Crystal record: Na2HgSnS4 (I-4)

This crystal was built from Na2HgSnSe4 (I-4; itself a constructed crystal) by replacing Se by S.

Structure relaxed by PBEsol in our DFT code. Also run on that structure: the hybrid HSE06 (our DFT code). Relaxed separately: the machine-learned potential SevenNet-0.

Computing times, on virtual CPUs of a shared AMD EPYC server
Method | k-points | One run
PBEsol (our DFT code) | 6×6×6 | 43 s on 1 CPU
r2SCAN (our DFT code) | 6×6×6 | 41 s on 1 CPU
HSE06 (our DFT code) | 3×3×3 | 47 s on 1 CPU
DD-RSH-CAM (VASP) | 3×3×3 | not given
SevenNet-0 | n/a | under 1 s on 1 CPU
One run is the wall time to compute the 8-atom cell from scratch, at fixed geometry with those k-points, plus any analysis of its bands, orbitals and charges, which differs between methods. One run of DD-RSH-CAM (VASP) leaves out the run for its permittivity.

Spin-orbit coupling is left out of the properties listed below, though the crystal holds Hg. The formation energy's elemental references include the S8 molecule.

The crystal is tetragonal (I-4). Its primitive cell in JSON:
{"lattice_angstrom": [[-3.2057, 3.2057, 5.1794], [3.2057, -3.2057, 5.1794], [3.2057, 3.2057, -5.1794]], "species": ["Na", "Na", "S", "S", "S", "S", "Sn", "Hg"], "fractional": [[0.0, 0.0, 0.0], [0.25, 0.75, 0.5], [0.4141, 0.8905, 0.051], [0.1095, 0.1606, 0.5236], [0.8394, 0.3631, 0.949], [0.6369, 0.5859, 0.4764], [0.75, 0.25, 0.5], [0.5, 0.5, 0.0]]}

Property | Method and value
Band gap (eV) | PBEsol gives 1.54, HSE06 gives 2.60
Formation energy (eV/atom) | PBEsol gives −0.682, SevenNet-0 gives −0.664
Volume per atom (Å³) | PBEsol gives 26.61, SevenNet-0 gives 27.96
Mean static permittivity | PBEsol gives 10.1
Bulk modulus (GPa) | PBEsol gives 29, SevenNet-0 gives 29
Harmonic-mean electron mass (m_e) | PBEsol gives 0.269

In PBEsol the gap is direct; the valence edge is mainly S p; the conduction edge is mainly Na s, S p and S s. The hybrid DD-RSH-CAM in the program VASP disagrees on the band gap, giving 3.35 eV.

At 0 K, PBEsol finds no imaginary vibration at the zone centre.